Relaxed crystal structures

Li2O (Pnma), relaxed in PBE:
{"group": "Pnma", "cell": {"a": 5.111, "b": 3.131, "c": 5.902}, "sites": [["O", "4c", 0.2528, 0.25, 0.0981], ["Li", "4c", 0.1399, 0.25, 0.4189], ["Li", "4c", 0.0084, 0.25, 0.844]]}

LiO (P63/mmc), relaxed in PBE:
{"group": "P6_3/mmc", "cell": {"a": 3.16, "c": 7.69}, "sites": [["Li", "2a", 0, 0, 0], ["Li", "2c", "1/3", "2/3", 0.25], ["O", "4f", "1/3", "2/3", 0.6497]]}

Li5ON (P63/mmc), relaxed in PBE:
{"group": "P6_3/mmc", "cell": {"a": 3.432, "c": 11.782}, "sites": [["O", "2a", 0, 0, 0], ["N", "2c", "1/3", "2/3", 0.25], ["Li", "2d", "1/3", "2/3", 0.75], ["Li", "4e", 0, 0, 0.1607], ["Li", "4f", "1/3", "2/3", 0.0588]]}

Li2O (P63mc), relaxed in PBE:
{"group": "P6_3mc", "cell": {"a": 3.235, "c": 16.495}, "sites": [["O", "2a", 0, 0, 0], ["O", "2b", "1/3", "2/3", 0.1631], ["O", "2b", "1/3", "2/3", 0.8269], ["Li", "2b", "1/3", "2/3", 0.0418], ["Li", "2b", "1/3", "2/3", 0.4638], ["Li", "2b", "1/3", "2/3", 0.705], ["Li", "2a", 0, 0, 0.1235], ["Li", "2a", 0, 0, 0.3701], ["Li", "2b", "1/3", "2/3", 0.286]]}

Li2O (P63mc), relaxed in PBE:
{"group": "P6_3mc", "cell": {"a": 3.173, "c": 5.938}, "sites": [["O", "2b", "1/3", "2/3", 0], ["Li", "2b", "1/3", "2/3", 0.6354], ["Li", "2a", 0, 0, 0.9082]]}

Li7O2N (Immm), relaxed in PBE:
{"group": "Immm", "cell": {"a": 3.395, "b": 9.965, "c": 4.886}, "sites": [["N", "2a", 0, 0, 0], ["O", "4g", 0, 0.3429, 0], ["Li", "2c", 0.5, 0.5, 0], ["Li", "4j", 0.5, 0, 0.2112], ["Li", "8l", 0, 0.1748, 0.2244]]}
